Relaxed structures: R-3m Bi3Se4(0001) on P63mc ZnS(0001)A [4H polytype]

3 cells of Bi3Se4(0001) on 4 of ZnS(0001)A, with [1-100] along [11-20]; the film is strained by +1.3% and +1.3% in the plane and −2.1% along its normal. The learned potential PET-MAD placed the film on the substrate, for up to three pairs of terminations. DFT then relaxed up to 6 Å on each side of the interface, with the rest of the substrate held and the rest of the film rigid, and the same atoms of each slab alone.

The interface (9 Bi, 32 S, 12 Se and 32 Zn atoms), relaxed in r2SCAN+rVV10:
85
Lattice="7.5918 0 0 -3.7959 6.5747 0 0 0 50.4" pbc="T T F"
S 3.794 2.159 7.628
S -1.864 5.505 7.631
S 1.863 5.505 7.63
Zn 3.795 0.009 8.507
Zn 2.279 3.515 8.563
Zn 5.309 3.516 8.562
Zn 3.794 6.139 8.562
S -0.002 0.02 10.827
S -1.886 3.282 10.826
S 1.881 3.282 10.826
S 3.795 0.003 10.853
Zn 1.915 1.089 11.611
Zn 5.675 1.089 11.611
Zn -0.002 4.406 11.611
Zn 3.793 4.387 11.623
S 1.898 1.096 13.943
S 5.694 1.096 13.943
S 0 4.383 13.943
S 3.796 4.383 13.943
Zn 0 0 14.723
Zn 3.796 0 14.723
Zn -1.898 3.287 14.723
Zn 1.898 3.287 14.723
S 0 0 17.046
S 3.796 0 17.046
S -1.898 3.287 17.046
S 1.898 3.287 17.046
Zn 0 2.192 17.825
Zn 3.796 2.192 17.825
Zn -1.898 5.479 17.825
Zn 1.898 5.479 17.825
S 0 2.192 20.156
S 3.796 2.192 20.156
S -1.898 5.479 20.156
S 1.898 5.479 20.156
Zn 0 0 20.935
Zn 3.796 0 20.935
Zn -1.898 3.287 20.935
Zn 1.898 3.287 20.935
S 0 0 23.258
S 3.796 0 23.258
S -1.898 3.287 23.258
S 1.898 3.287 23.258
Zn 1.898 1.096 24.038
Zn 5.694 1.096 24.038
Zn 0 4.383 24.038
Zn 3.796 4.383 24.038
S 1.891 1.063 26.373
S 5.676 1.111 26.371
S 0.028 4.384 26.374
S 3.797 4.378 26.355
Zn -1.886 3.311 27.133
Zn 1.92 3.256 27.136
Zn 3.764 6.564 27.132
Zn 0.003 6.57 27.188
S 1.96 3.205 29.459
S -1.869 3.356 29.455
S 3.704 6.545 29.455
S 0.006 6.566 29.526
Zn 0 2.177 30.158
Zn 3.893 2.199 30.301
Zn 1.866 5.37 30.293
Zn -1.96 5.539 30.263
S 0.012 2.209 32.449
Se 4.48 2.092 32.711
Se 1.504 4.935 32.701
Se -2.114 6.112 32.664
Bi 6.832 0.082 34.026
Bi 2.267 2.503 34.133
Bi -1.405 3.97 34.098
Se 3.793 4.363 35.905
Se 3.712 0.01 36.139
Se -0.057 2.203 36.345
Bi 1.207 0.006 37.755
Bi 5.003 2.197 37.755
Bi 1.207 4.389 37.755
Se 6.265 0.004 39.351
Se 2.469 2.196 39.351
Se -1.327 4.387 39.351
Bi 3.739 0 41.302
Bi -0.057 2.191 41.302
Bi 3.739 4.383 41.302
Se 5.001 2.19 42.656
Se 1.205 4.381 42.656
Se -2.591 6.573 42.656

The strained slab of R-3m Bi3Se4(0001) alone (9 Bi and 12 Se atoms), relaxed in r2SCAN+rVV10:
21
Lattice="7.5918 0 0 -3.7959 6.5747 0 0 0 23.04" pbc="T T F"
Se 3.198 1.083 6.619
Se -0.599 3.278 6.622
Se 3.191 5.467 6.62
Bi 0.666 1.082 7.974
Bi 4.464 3.274 7.973
Bi 0.668 5.468 7.975
Se 5.724 1.082 9.925
Se 1.929 3.268 9.921
Se -1.871 5.464 9.927
Bi 3.193 1.079 11.52
Bi -0.602 3.271 11.52
Bi 3.193 5.462 11.52
Se 0.66 1.077 13.115
Se 4.456 3.269 13.115
Se 0.66 5.461 13.115
Bi 5.725 1.073 15.067
Bi 1.929 3.265 15.067
Bi -1.867 5.456 15.067
Se 3.191 1.071 16.421
Se -0.605 3.263 16.421
Se 3.191 5.455 16.421

The interface (9 Bi, 32 S, 12 Se and 32 Zn atoms), relaxed in r2SCAN+rVV10:
85
Lattice="7.5918 0 0 -3.7959 6.5747 0 0 0 50.4" pbc="T T F"
S -1.9 3.336 7.625
S -3.764 6.56 7.624
S -0.039 6.561 7.626
Zn -1.901 5.486 8.513
Zn -0.384 1.977 8.554
Zn 4.178 1.977 8.555
Zn 1.894 5.923 8.556
S 0.001 2.197 10.826
S 3.793 2.196 10.826
S 1.897 5.48 10.827
S -1.899 5.483 10.867
Zn -1.899 3.304 11.619
Zn 1.897 3.291 11.604
Zn -3.784 6.572 11.619
Zn -0.013 6.571 11.619
S 0 0 13.943
S 3.796 0 13.943
S -1.898 3.287 13.943
S 1.898 3.287 13.943
Zn 1.898 1.096 14.722
Zn 5.694 1.096 14.722
Zn 0 4.383 14.722
Zn 3.796 4.383 14.722
S 1.898 1.096 17.052
S 5.694 1.096 17.052
S 0 4.383 17.052
S 3.796 4.383 17.052
Zn 0 0 17.832
Zn 3.796 0 17.832
Zn -1.898 3.287 17.832
Zn 1.898 3.287 17.832
S 0 0 20.155
S 3.796 0 20.155
S -1.898 3.287 20.155
S 1.898 3.287 20.155
Zn 0 2.192 20.934
Zn 3.796 2.192 20.934
Zn -1.898 5.479 20.934
Zn 1.898 5.479 20.934
S 0 2.192 23.265
S 3.796 2.192 23.265
S -1.898 5.479 23.265
S 1.898 5.479 23.265
Zn 0 0 24.044
Zn 3.796 0 24.044
Zn -1.898 3.287 24.044
Zn 1.898 3.287 24.044
S 3.793 0.025 26.369
S -1.869 3.273 26.369
S 1.9 3.283 26.372
S 3.776 6.551 26.368
Zn 1.866 1.081 27.138
Zn 0.01 4.412 27.137
Zn 3.822 4.355 27.139
Zn 5.697 1.091 27.193
S 1.807 1.069 29.465
S 5.699 1.087 29.534
S 3.857 4.303 29.467
S 0.035 4.464 29.464
Zn 1.898 3.277 30.169
Zn 3.733 0.069 30.293
Zn -1.796 3.299 30.29
Zn 3.766 6.469 30.302
S 1.905 3.268 32.46
Se 3.55 0.62 32.695
Se -1.217 3.169 32.693
Se 3.386 6.024 32.713
Bi 1.078 1.163 34.112
Bi 4.155 3.608 34.097
Bi 0.489 5.035 34.07
Se -1.887 5.465 35.91
Se 5.729 1.104 36.143
Se 1.915 3.293 36.348
Bi 3.183 1.098 37.758
Bi -0.613 3.289 37.758
Bi 3.183 5.481 37.758
Se 0.649 1.096 39.354
Se 4.445 3.288 39.354
Se 0.649 5.479 39.354
Bi 5.715 1.092 41.305
Bi 1.919 3.283 41.305
Bi -1.877 5.475 41.305
Se 3.181 1.09 42.659
Se -0.615 3.282 42.659
Se 3.181 5.473 42.659
